Relaxed structures from a DFT study of these cases:
- Re on Ru's site in RuAl (Pm-3m)
- Re on Al's site in RuAl (Pm-3m)

They can include metastable forms and reference structures, such as a clean host or a free molecule. Learned potentials proposed many of the starting structures, and made any amorphous part.

A periodic cell (Al108ReRu107, net moment 1 μB), relaxed in r2SCAN:
216
Lattice="8.9509 8.9509 8.9509 -8.9509 8.9509 -8.9509 -8.9509 -8.9509 8.9509" pbc="T T T"
Al -7.411 7.411 -7.411
Ru -8.951 5.96 -5.96
Ru -5.953 5.953 -5.953
Ru -5.96 8.951 -5.96
Al -10.442 4.471 -4.471
Al -7.46 4.471 -4.471
Al -4.475 4.475 -4.475
Al -7.463 7.463 -4.482
Al -4.471 7.46 -4.471
Al -4.471 10.442 -4.471
Ru -11.934 2.982 -2.982
Ru -8.951 2.98 -2.98
Ru -5.968 2.982 -2.982
Ru -2.998 2.998 -2.998
Ru -8.951 5.967 -2.984
Ru -5.969 5.969 -2.983
Ru -2.982 5.968 -2.982
Ru -5.967 8.951 -2.984
Ru -2.98 8.951 -2.98
Ru -2.982 11.934 -2.982
Al -13.433 1.488 -1.488
Al -10.446 1.489 -1.489
Al -7.456 1.489 -1.489
Al -4.469 1.488 -1.488
Al -1.54 1.54 -1.54
Al -10.442 4.475 -1.491
Al -7.46 4.475 -1.491
Al -4.48 4.48 -1.491
Al -1.488 4.469 -1.488
Al -7.462 7.462 -1.495
Al -4.475 7.46 -1.491
Al -1.489 7.456 -1.489
Al -4.475 10.442 -1.491
Al -1.489 10.446 -1.489
Al -1.488 13.433 -1.488
Ru -14.991 0 0
Ru -11.946 0 0
Ru -8.951 0 0
Ru -5.955 0 0
Ru -2.911 0 0
Re 0 0 0
Ru 0 2.911 0
Ru -11.935 2.983 0
Ru -8.951 2.983 0
Ru -5.967 2.983 0
Ru -2.991 2.991 0
Ru -8.951 5.968 0
Ru -5.971 5.971 0
Ru -2.983 5.967 0
Ru 0 5.955 0
Ru -5.968 8.951 0
Ru -2.983 8.951 0
Ru 0 8.951 0
Ru -2.983 11.935 0
Ru 0 11.946 0
Ru 0 14.991 0
Al -13.433 -1.488 1.488
Al -10.446 -1.489 1.489
Al -7.456 -1.489 1.489
Al -4.469 -1.488 1.488
Al -1.54 -1.54 1.54
Al -13.433 1.488 1.488
Al -10.446 1.489 1.489
Al -7.456 1.489 1.489
Al -4.469 1.488 1.488
Al -1.54 1.54 1.54
Al 1.54 1.54 1.54
Al -10.442 4.475 1.491
Al -7.46 4.475 1.491
Al -4.48 4.48 1.491
Al -1.488 4.469 1.488
Al 1.488 4.469 1.488
Al -7.462 7.462 1.495
Al -4.475 7.46 1.491
Al -1.489 7.456 1.489
Al 1.489 7.456 1.489
Al -4.475 10.442 1.491
Al -1.489 10.446 1.489
Al 1.489 10.446 1.489
Al -1.488 13.433 1.488
Al 1.488 13.433 1.488
Ru 0 0 2.911
Ru -11.934 -2.982 2.982
Ru -8.951 -2.98 2.98
Ru -5.968 -2.982 2.982
Ru -2.998 -2.998 2.998
Ru -11.935 0 2.983
Ru -8.951 0 2.983
Ru -5.967 0 2.983
Ru -2.991 0 2.991
Ru -11.934 2.982 2.982
Ru -8.951 2.98 2.98
Ru -5.968 2.982 2.982
Ru -2.998 2.998 2.998
Ru 0 2.991 2.991
Ru 2.998 2.998 2.998
Ru -8.951 5.967 2.984
Ru -5.969 5.969 2.983
Ru -2.982 5.968 2.982
Ru 0 5.967 2.983
Ru 2.982 5.968 2.982
Ru -5.967 8.951 2.984
Ru -2.98 8.951 2.98
Ru 0 8.951 2.983
Ru 2.98 8.951 2.98
Ru -2.982 11.934 2.982
Ru 0 11.935 2.983
Ru 2.982 11.934 2.982
Al -10.442 -4.471 4.471
Al -7.46 -4.471 4.471
Al -4.475 -4.475 4.475
Al -10.442 -1.491 4.475
Al -7.46 -1.491 4.475
Al -4.48 -1.491 4.48
Al -1.488 -1.488 4.469
Al -10.442 1.491 4.475
Al -7.46 1.491 4.475
Al -4.48 1.491 4.48
Al -1.488 1.488 4.469
Al 1.488 1.488 4.469
Al -10.442 4.471 4.471
Al -7.46 4.471 4.471
Al -4.475 4.475 4.475
Al -1.491 4.48 4.48
Al 1.491 4.48 4.48
Al 4.475 4.475 4.475
Al -7.463 7.463 4.482
Al -4.471 7.46 4.471
Al -1.491 7.46 4.475
Al 1.491 7.46 4.475
Al 4.471 7.46 4.471
Al -4.471 10.442 4.471
Al -1.491 10.442 4.475
Al 1.491 10.442 4.475
Al 4.471 10.442 4.471
Ru -8.951 -5.96 5.96
Ru -5.953 -5.953 5.953
Ru -8.951 -2.984 5.967
Ru -5.969 -2.983 5.969
Ru -2.982 -2.982 5.968
Ru -8.951 0 5.968
Ru -5.971 0 5.971
Ru -2.983 0 5.967
Ru 0 0 5.955
Ru -8.951 2.984 5.967
Ru -5.969 2.983 5.969
Ru -2.982 2.982 5.968
Ru 0 2.983 5.967
Ru 2.982 2.982 5.968
Ru -8.951 5.96 5.96
Ru -5.953 5.953 5.953
Ru -2.983 5.969 5.969
Ru 0 5.971 5.971
Ru 2.983 5.969 5.969
Ru 5.953 5.953 5.953
Ru -5.96 8.951 5.96
Ru -2.984 8.951 5.967
Ru 0 8.951 5.968
Ru 2.984 8.951 5.967
Ru 5.96 8.951 5.96
Al -7.411 -7.411 7.411
Al -7.411 7.411 7.411
Al 7.411 7.411 7.411
Al -7.463 -4.482 7.463
Al -4.471 -4.471 7.46
Al -7.462 -1.495 7.462
Al -4.475 -1.491 7.46
Al -1.489 -1.489 7.456
Al -7.462 1.495 7.462
Al -4.475 1.491 7.46
Al -1.489 1.489 7.456
Al 1.489 1.489 7.456
Al -7.463 4.482 7.463
Al -4.471 4.471 7.46
Al -1.491 4.475 7.46
Al 1.491 4.475 7.46
Al 4.471 4.471 7.46
Al -4.482 7.463 7.463
Al -1.495 7.462 7.462
Al 1.495 7.462 7.462
Al 4.482 7.463 7.463
Ru -5.96 -5.96 8.951
Ru -5.967 -2.984 8.951
Ru -2.98 -2.98 8.951
Ru -5.968 0 8.951
Ru -2.983 0 8.951
Ru 0 0 8.951
Ru -5.967 2.984 8.951
Ru -2.98 2.98 8.951
Ru 0 2.983 8.951
Ru 2.98 2.98 8.951
Ru -5.96 5.96 8.951
Ru -2.984 5.967 8.951
Ru 0 5.968 8.951
Ru 2.984 5.967 8.951
Ru 5.96 5.96 8.951
Al -4.471 -4.471 10.442
Al -4.475 -1.491 10.442
Al -1.489 -1.489 10.446
Al -4.475 1.491 10.442
Al -1.489 1.489 10.446
Al 1.489 1.489 10.446
Al -4.471 4.471 10.442
Al -1.491 4.475 10.442
Al 1.491 4.475 10.442
Al 4.471 4.471 10.442
Ru -2.982 -2.982 11.934
Ru -2.983 0 11.935
Ru 0 0 11.946
Ru -2.982 2.982 11.934
Ru 0 2.983 11.935
Ru 2.982 2.982 11.934
Al -1.488 -1.488 13.433
Al -1.488 1.488 13.433
Al 1.488 1.488 13.433
Ru 0 0 14.991

A periodic cell (Al107ReRu108), relaxed in r2SCAN:
216
Lattice="8.9509 8.9509 8.9509 -8.9509 8.9509 -8.9509 -8.9509 -8.9509 8.9509" pbc="T T T"
Ru -8.954 5.976 -5.964
Ru -5.964 5.976 -5.964
Ru -5.971 8.955 -5.971
Al -10.441 4.475 -4.477
Al -7.459 4.478 -4.478
Al -4.477 4.475 -4.477
Al -4.461 7.444 -4.461
Al -7.459 7.451 -4.467
Al -4.467 10.443 -4.467
Ru -8.95 2.983 -2.984
Ru -5.968 2.983 -2.984
Ru -8.95 5.963 -2.979
Ru -5.968 5.963 -2.979
Ru -2.984 5.967 -2.984
Ru -5.964 8.947 -2.993
Ru -2.979 8.951 -2.979
Ru -2.979 11.934 -2.979
Al -10.446 1.492 -1.489
Al -7.459 1.492 -1.491
Al -4.473 1.492 -1.489
Al -10.443 4.474 -1.49
Al -7.459 4.472 -1.489
Al -4.476 4.474 -1.49
Al -1.507 4.49 -1.507
Al -7.459 7.462 -1.495
Al -4.477 7.461 -1.492
Al -1.49 7.459 -1.49
Al -4.478 10.443 -1.495
Al -1.489 10.443 -1.489
Al -1.49 13.426 -1.49
Ru -14.922 0.004 0.004
Ru -8.952 0.001 0.001
Ru -5.966 0.001 0.001
Ru 0.004 0.004 0.004
Ru -11.943 2.987 -0.004
Ru -8.952 2.983 0.001
Ru -5.966 2.983 0.001
Ru -2.975 2.987 -0.004
Ru 0.004 2.98 0.004
Ru -8.95 5.967 0.001
Ru -5.968 5.967 0.001
Ru -2.988 5.972 0.001
Ru -0.004 5.958 -0.004
Ru 0.001 8.949 0.001
Ru -5.968 8.952 -0.002
Ru -2.984 8.952 0.001
Ru -2.984 11.934 0.001
Ru 0.001 11.936 0.001
Ru -0.004 14.927 -0.004
Al -10.446 -1.489 1.492
Al -7.459 -1.491 1.492
Al -4.473 -1.489 1.492
Al -13.402 1.492 1.492
Al -10.447 1.492 1.492
Al -7.459 1.492 1.492
Al -4.471 1.492 1.492
Al -1.516 1.492 1.492
Re 1.492 1.492 1.492
Al -10.446 4.473 1.492
Al -7.459 4.475 1.492
Al -4.473 4.473 1.492
Al -1.5 4.484 1.492
Al 1.492 4.5 1.492
Al -7.459 7.46 1.492
Al -4.478 7.462 1.492
Al -1.489 7.456 1.492
Al 1.492 7.454 1.492
Al -4.476 10.443 1.492
Al -1.491 10.443 1.492
Al 1.492 10.443 1.492
Al -1.489 13.429 1.492
Al 1.492 13.431 1.492
Al 1.492 16.386 1.492
Ru -8.95 -2.984 2.983
Ru -5.968 -2.984 2.983
Ru -11.943 -0.004 2.987
Ru -8.952 0.001 2.983
Ru -5.966 0.001 2.983
Ru -2.975 -0.004 2.987
Ru 0.004 0.004 2.98
Ru -11.943 2.987 2.987
Ru -8.952 2.983 2.983
Ru -5.966 2.983 2.983
Ru -2.975 2.987 2.987
Ru 0.004 2.98 2.98
Ru 2.98 2.98 2.98
Ru -8.95 5.967 2.983
Ru -5.968 5.967 2.983
Ru -2.988 5.972 2.983
Ru -0.004 5.958 2.987
Ru 2.987 5.958 2.987
Ru 0.001 8.949 2.983
Ru 2.983 8.949 2.983
Ru -5.968 8.952 2.985
Ru -2.984 8.952 2.983
Ru -2.984 11.934 2.983
Ru 0.001 11.936 2.983
Ru 2.983 11.936 2.983
Al -10.441 -4.477 4.475
Al -7.459 -4.478 4.478
Al -4.477 -4.477 4.475
Al -10.443 -1.49 4.474
Al -7.459 -1.489 4.472
Al -4.476 -1.49 4.474
Al -1.507 -1.507 4.49
Al -10.446 1.492 4.473
Al -7.459 1.492 4.475
Al -4.473 1.492 4.473
Al -1.5 1.492 4.484
Al 1.492 1.492 4.5
Al -10.443 4.474 4.474
Al -7.459 4.472 4.472
Al -4.476 4.474 4.474
Al -1.507 4.49 4.49
Al 1.492 4.484 4.484
Al 4.49 4.49 4.49
Al -7.459 7.462 4.478
Al -4.477 7.461 4.475
Al -1.49 7.459 4.474
Al 1.492 7.456 4.473
Al 4.474 7.459 4.474
Al -4.478 10.443 4.478
Al -1.489 10.443 4.472
Al 1.492 10.443 4.475
Al 4.472 10.443 4.472
Ru -8.954 -5.964 5.976
Ru -5.964 -5.964 5.976
Ru -8.95 -2.979 5.963
Ru -5.968 -2.979 5.963
Ru -2.984 -2.984 5.967
Ru -8.95 0.001 5.967
Ru -5.968 0.001 5.967
Ru -2.988 0.001 5.972
Ru -0.004 -0.004 5.958
Ru -8.95 2.983 5.967
Ru -5.968 2.983 5.967
Ru -2.988 2.983 5.972
Ru -0.004 2.987 5.958
Ru 2.987 2.987 5.958
Ru -8.95 5.963 5.963
Ru -5.968 5.963 5.963
Ru -2.984 5.967 5.967
Ru 0.001 5.972 5.972
Ru 2.983 5.972 5.972
Ru 5.967 5.967 5.967
Ru -5.964 8.947 5.976
Ru -2.979 8.951 5.963
Ru 0.001 8.952 5.967
Ru 2.983 8.952 5.967
Ru 5.963 8.951 5.963
Ru -2.979 11.934 5.963
Ru 5.963 11.934 5.963
Al -4.461 -4.461 7.444
Al -4.461 7.444 7.444
Al 7.444 7.444 7.444
Al -7.459 -4.467 7.451
Al -7.459 -1.495 7.462
Al -4.477 -1.492 7.461
Al -1.49 -1.49 7.459
Al -7.459 1.492 7.46
Al -4.478 1.492 7.462
Al -1.489 1.492 7.456
Al 1.492 1.492 7.454
Al -7.459 4.478 7.462
Al -4.477 4.475 7.461
Al -1.49 4.474 7.459
Al 1.492 4.473 7.456
Al 4.474 4.474 7.459
Al -7.459 7.451 7.451
Al -1.492 7.461 7.461
Al 1.492 7.462 7.462
Al 4.475 7.461 7.461
Al -4.467 10.443 7.451
Al 7.451 10.443 7.451
Ru -5.964 -2.993 8.947
Ru 0.001 0.001 8.949
Ru 0.001 2.983 8.949
Ru 2.983 2.983 8.949
Ru -5.964 5.976 8.947
Ru -2.993 8.947 8.947
Ru 5.976 8.947 8.947
Ru -5.971 -5.971 8.955
Ru -2.979 -2.979 8.951
Ru -5.968 -0.002 8.952
Ru -2.984 0.001 8.952
Ru -5.968 2.985 8.952
Ru -2.984 2.983 8.952
Ru -2.979 5.963 8.951
Ru 0.001 5.967 8.952
Ru 2.983 5.967 8.952
Ru 5.963 5.963 8.951
Al -4.467 -4.467 10.443
Al -4.478 -1.495 10.443
Al -1.489 -1.489 10.443
Al -4.476 1.492 10.443
Al -1.491 1.492 10.443
Al 1.492 1.492 10.443
Al -4.478 4.478 10.443
Al -1.489 4.472 10.443
Al 1.492 4.475 10.443
Al 4.472 4.472 10.443
Al -4.467 7.451 10.443
Al 7.451 7.451 10.443
Ru -2.979 -2.979 11.934
Ru -2.984 0.001 11.934
Ru 0.001 0.001 11.936
Ru -2.984 2.983 11.934
Ru 0.001 2.983 11.936
Ru 2.983 2.983 11.936
Ru -2.979 5.963 11.934
Ru 5.963 5.963 11.934
Al -1.49 -1.49 13.426
Al -1.489 1.492 13.429
Al 1.492 1.492 13.431
Ru -0.004 -0.004 14.927
Al 1.492 1.492 16.386
